Relaxed crystal structures

CN (R-3m), relaxed in r2SCAN:
{"group": "R-3m", "cell": {"a": 7.07, "c": 9.557}, "sites": [["C", "18h", 0.4388, 0.5612, -0.0024], ["N", "18h", 0.2217, 0.7783, -0.0024]]}
